Relaxed structures: P212121 BaSiO3(001) on Fm-3m CaF2(110)

4 cells of BaSiO3(001) on 5 of CaF2(110), with [010] along [001]; the film is strained by +5.0% and −2.7% in the plane and −0.5% along its normal. The learned potential PET-MAD placed the film on the substrate, for up to three pairs of terminations. DFT then relaxed up to 6 Å on each side of the interface, with the rest of the substrate held and the rest of the film rigid, and the same atoms of each slab alone.

The interface (24 Ba, 50 Ca, 100 F, 72 O and 24 Si atoms), relaxed in r2SCAN+rVV10:
270
Lattice="0 5.4269 0 -19.1868 0 0 0 0 50.4" pbc="T T F"
F -19.184 1.426 7.233
F -15.347 1.426 7.233
F -11.509 1.426 7.233
F -7.672 1.426 7.233
F -3.835 1.426 7.233
F -19.183 4 7.241
F -15.346 4 7.241
F -11.509 4 7.241
F -7.671 4 7.241
F -3.834 4 7.241
Ca -17.265 2.713 7.421
Ca -13.428 2.713 7.421
Ca -9.591 2.713 7.421
Ca -5.753 2.713 7.421
Ca -1.916 2.713 7.421
Ca -15.348 0 9.092
Ca -11.511 0 9.092
Ca -7.673 0 9.092
Ca -3.836 0 9.092
Ca 0.001 0 9.092
F -17.266 1.349 9.195
F -13.429 1.349 9.195
F -9.592 1.349 9.195
F -5.754 1.349 9.195
F -1.917 1.349 9.195
F -17.266 4.078 9.197
F -13.428 4.078 9.197
F -9.591 4.078 9.197
F -5.754 4.078 9.197
F -1.916 4.078 9.197
F -15.348 1.355 11.078
F -11.511 1.355 11.078
F -7.673 1.355 11.078
F -3.836 1.355 11.078
F 0.001 1.355 11.078
Ca -17.267 2.713 11.114
Ca -13.43 2.713 11.114
Ca -9.593 2.713 11.114
Ca -5.755 2.713 11.114
Ca -1.918 2.713 11.114
F -15.348 4.071 11.079
F -11.511 4.071 11.079
F -7.674 4.071 11.079
F -3.836 4.071 11.079
F 0.001 4.071 11.079
Ca -15.35 0 13.008
Ca -11.512 0 13.008
Ca -7.675 0 13.008
Ca -3.837 0 13.008
Ca 0 0 13.008
F -17.268 1.357 13.008
F -13.431 1.357 13.008
F -9.593 1.357 13.008
F -5.756 1.357 13.008
F -1.919 1.357 13.008
F -17.268 4.07 13.008
F -13.431 4.07 13.008
F -9.593 4.07 13.008
F -5.756 4.07 13.008
F -1.919 4.07 13.008
F -15.35 1.357 14.927
F -11.512 1.357 14.927
F -7.675 1.357 14.927
F -3.837 1.357 14.927
F 0 1.357 14.927
Ca -17.268 2.713 14.927
Ca -13.431 2.713 14.927
Ca -9.593 2.713 14.927
Ca -5.756 2.713 14.927
Ca -1.919 2.713 14.927
F -15.35 4.07 14.927
F -11.512 4.07 14.927
F -7.675 4.07 14.927
F -3.837 4.07 14.927
F 0 4.07 14.927
Ca -15.35 0 16.846
Ca -11.512 0 16.846
Ca -7.675 0 16.846
Ca -3.837 0 16.846
Ca 0 0 16.846
F -17.268 1.357 16.846
F -13.431 1.357 16.846
F -9.593 1.357 16.846
F -5.756 1.357 16.846
F -1.919 1.357 16.846
F -17.268 4.07 16.846
F -13.431 4.07 16.846
F -9.593 4.07 16.846
F -5.756 4.07 16.846
F -1.919 4.07 16.846
F -15.35 1.357 18.765
F -11.512 1.357 18.765
F -7.675 1.357 18.765
F -3.837 1.357 18.765
F 0 1.357 18.765
Ca -17.268 2.713 18.765
Ca -13.431 2.713 18.765
Ca -9.593 2.713 18.765
Ca -5.756 2.713 18.765
Ca -1.919 2.713 18.765
F -15.35 4.07 18.765
F -11.512 4.07 18.765
F -7.675 4.07 18.765
F -3.837 4.07 18.765
F 0 4.07 18.765
Ca -15.343 0 20.564
F -17.282 1.341 20.633
F -13.397 1.348 20.642
F -17.284 4.08 20.616
F -13.4 4.075 20.631
F -9.592 1.363 20.737
F -1.935 1.357 20.707
F -9.592 4.06 20.729
F -1.927 4.064 20.707
Ca -11.5 5.425 20.678
Ca -7.681 5.426 20.737
Ca -3.843 5.426 20.723
Ca -0.012 5.425 20.655
F -5.765 1.363 20.762
F -5.767 4.063 20.755
F -15.329 1.387 22.395
F -15.343 4.051 22.358
Ca -17.25 2.709 22.534
F -19.111 4.062 22.544
F -19.151 1.364 22.562
F -11.574 1.358 22.639
Ca -13.449 2.715 22.559
F -11.588 4.074 22.598
F -7.716 1.376 22.727
F -3.803 1.377 22.698
Ca -9.656 2.715 22.721
Ca -1.864 2.713 22.67
F -7.727 4.071 22.707
F -3.799 4.069 22.672
Ca -5.757 2.722 22.751
Ca -15.37 0.007 24.107
F -17.098 1.35 24.424
F -17.025 4.024 24.379
F -13.69 4.036 24.409
Ca -18.956 5.416 24.408
Ca -3.685 0.002 24.543
F -1.704 4.121 24.489
Ca -11.758 5.413 24.5
Ca -7.787 0.002 24.585
F -13.66 1.371 24.562
F -9.824 4.112 24.571
F -5.743 4.169 24.583
F -9.793 1.365 24.744
F -1.712 1.386 24.683
F -5.742 1.395 24.764
O -18.456 4.909 26.524
O -12.339 4.885 26.616
O -7.957 4.73 26.724
O -3.401 4.751 26.679
Ba -15.231 2.805 26.801
Ba -1.165 3.018 26.913
Ba -10.385 2.963 26.978
Ba -5.769 3.014 26.991
O -17.569 1.911 27.504
O -8.02 1.85 27.698
O -12.855 1.917 27.672
O -3.405 1.879 27.663
Si -12.999 0.32 27.775
Si -18.126 0.431 27.751
O -14.674 0.037 27.926
Si -8.325 0.294 27.915
Si -3.667 0.319 27.894
O -9.96 0.198 28.242
O -5.28 0.179 28.288
O -0.42 0.673 28.498
O -17.145 5.159 28.907
Si -15.53 5.051 29.349
O -7.634 5.234 29.349
O -12.382 5.273 29.251
O -2.842 5.281 29.26
O -15.274 3.477 29.543
Si -10.752 5.141 29.635
Si -6.002 5.168 29.723
Si -1.224 5.307 29.709
O -10.473 3.579 29.837
O -0.803 3.768 29.805
O -5.686 3.632 30.01
Ba -17.758 2.453 30.346
Ba -12.947 2.401 30.431
Ba -8.146 2.404 30.52
Ba -3.377 2.451 30.514
O -15.246 0.579 30.598
O -10.463 0.715 30.843
O -5.697 0.802 30.873
O -1.084 0.828 30.987
O -17.625 3.479 32.839
O -12.829 3.479 32.839
O -8.032 3.479 32.839
O -3.235 3.479 32.839
Ba -15.177 5.123 33.199
Ba -10.38 5.123 33.199
Ba -5.584 5.123 33.199
Ba -0.787 5.123 33.199
O -17.639 0.901 33.775
O -12.842 0.901 33.775
O -8.046 0.901 33.775
O -3.249 0.901 33.775
Si -17.34 2.453 34.029
Si -12.543 2.453 34.029
Si -7.747 2.453 34.029
Si -2.95 2.453 34.029
O -15.712 2.548 34.43
O -10.916 2.548 34.43
O -6.119 2.548 34.43
O -1.322 2.548 34.43
O -18.11 2.917 35.44
O -13.313 2.917 35.44
O -8.517 2.917 35.44
O -3.72 2.917 35.44
Si -14.942 3.007 35.841
Si -10.145 3.007 35.841
Si -5.348 3.007 35.841
Si -0.551 3.007 35.841
O -15.243 4.558 36.101
O -10.446 4.558 36.101
O -5.649 4.558 36.101
O -0.853 4.558 36.101
Ba -17.577 0.339 36.671
Ba -12.78 0.339 36.671
Ba -7.983 0.339 36.671
Ba -3.187 0.339 36.671
O -15.224 1.978 37.028
O -10.427 1.978 37.028
O -5.631 1.978 37.028
O -0.834 1.978 37.028
O -17.637 4.734 39.03
O -12.84 4.734 39.03
O -8.043 4.734 39.03
O -3.247 4.734 39.03
Ba -15.365 3.034 39.419
Ba -10.568 3.034 39.419
Ba -5.771 3.034 39.419
Ba -0.974 3.034 39.419
O -17.685 1.846 40.097
O -12.888 1.846 40.097
O -8.091 1.846 40.097
O -3.295 1.846 40.097
Si -17.975 0.271 40.255
Si -13.178 0.271 40.255
Si -8.381 0.271 40.255
Si -3.584 0.271 40.255
O -14.813 0.146 40.586
O -10.017 0.146 40.586
O -5.22 0.146 40.586
O -0.423 0.146 40.586
O -17.21 5.21 41.658
O -12.413 5.21 41.658
O -7.617 5.21 41.658
O -2.82 5.21 41.658
Si -15.558 5.179 42.057
Si -10.761 5.179 42.057
Si -5.964 5.179 42.057
Si -1.167 5.179 42.057
O -15.254 3.625 42.297
O -10.458 3.625 42.297
O -5.661 3.625 42.297
O -0.864 3.625 42.297
Ba -17.764 2.377 42.815
Ba -12.967 2.377 42.815
Ba -8.17 2.377 42.815
Ba -3.373 2.377 42.815
O -15.263 0.864 43.14
O -10.466 0.864 43.14
O -5.67 0.864 43.14
O -0.873 0.864 43.14

The strained slab of P212121 BaSiO3(001) alone (24 Ba, 72 O and 24 Si atoms), relaxed in r2SCAN+rVV10:
120
Lattice="0 5.4269 0 -19.1868 0 0 0 0 30.24" pbc="T T F"
O -17.683 4.588 6.906
O -12.885 4.59 6.905
O -8.09 4.588 6.906
O -3.291 4.59 6.906
Ba -15.374 3.05 7.258
Ba -5.78 3.049 7.258
Ba -10.577 3.05 7.258
Ba -0.983 3.05 7.258
O -17.675 1.819 7.778
O -12.879 1.819 7.78
O -8.081 1.819 7.779
O -3.286 1.819 7.78
Si -17.977 0.261 8.003
Si -13.18 0.261 8.003
Si -8.383 0.261 8.003
Si -3.586 0.261 8.004
O -14.833 0.22 8.398
O -10.036 0.222 8.399
O -5.239 0.22 8.398
O -0.443 0.221 8.399
O -17.233 5.286 9.468
O -12.436 5.285 9.468
O -7.64 5.285 9.468
O -2.843 5.285 9.468
Si -15.597 5.163 9.803
Si -10.801 5.163 9.803
Si -6.004 5.162 9.803
Si -1.207 5.163 9.803
O -15.307 3.588 9.967
O -10.509 3.589 9.967
O -5.713 3.588 9.967
O -0.916 3.588 9.967
Ba -17.781 2.391 10.644
Ba -12.985 2.392 10.644
Ba -8.188 2.391 10.644
Ba -3.391 2.391 10.644
O -15.263 0.71 11.022
O -10.467 0.71 11.023
O -5.67 0.709 11.022
O -0.873 0.71 11.023
O -17.641 3.453 13.026
O -12.844 3.453 13.026
O -8.048 3.453 13.026
O -3.251 3.453 13.026
Ba -15.193 5.097 13.386
Ba -10.396 5.097 13.386
Ba -5.599 5.097 13.386
Ba -0.803 5.097 13.386
O -17.655 0.875 13.962
O -12.858 0.875 13.962
O -8.061 0.875 13.962
O -3.264 0.875 13.962
Si -17.356 2.428 14.215
Si -12.559 2.428 14.215
Si -7.762 2.428 14.215
Si -2.966 2.428 14.215
O -15.728 2.523 14.616
O -10.931 2.523 14.616
O -6.135 2.523 14.616
O -1.338 2.523 14.616
O -18.126 2.891 15.626
O -13.329 2.891 15.626
O -8.532 2.891 15.626
O -3.736 2.891 15.626
Si -14.957 2.982 16.028
Si -10.161 2.982 16.028
Si -5.364 2.982 16.028
Si -0.567 2.982 16.028
O -15.259 4.533 16.287
O -10.462 4.533 16.287
O -5.665 4.533 16.287
O -0.868 4.533 16.287
Ba -17.592 0.313 16.858
Ba -12.796 0.313 16.858
Ba -7.999 0.313 16.858
Ba -3.202 0.313 16.858
O -15.24 1.952 17.215
O -10.443 1.952 17.215
O -5.646 1.952 17.215
O -0.849 1.952 17.215
O -17.652 4.709 19.217
O -12.856 4.709 19.217
O -8.059 4.709 19.217
O -3.262 4.709 19.217
Ba -15.38 3.008 19.605
Ba -10.583 3.008 19.605
Ba -5.787 3.008 19.605
Ba -0.99 3.008 19.605
O -17.7 1.821 20.283
O -12.903 1.821 20.283
O -8.107 1.821 20.283
O -3.31 1.821 20.283
Si -17.99 0.246 20.442
Si -13.194 0.246 20.442
Si -8.397 0.246 20.442
Si -3.6 0.246 20.442
O -14.829 0.121 20.773
O -10.032 0.121 20.773
O -5.236 0.121 20.773
O -0.439 0.121 20.773
O -17.226 5.184 21.845
O -12.429 5.184 21.845
O -7.632 5.184 21.845
O -2.836 5.184 21.845
Si -15.573 5.154 22.244
Si -10.777 5.154 22.244
Si -5.98 5.154 22.244
Si -1.183 5.154 22.244
O -15.27 3.599 22.484
O -10.473 3.599 22.484
O -5.676 3.599 22.484
O -0.88 3.599 22.484
Ba -17.779 2.352 23.001
Ba -12.982 2.352 23.001
Ba -8.186 2.352 23.001
Ba -3.389 2.352 23.001
O -15.279 0.839 23.327
O -10.482 0.839 23.327
O -5.685 0.839 23.327
O -0.888 0.839 23.327
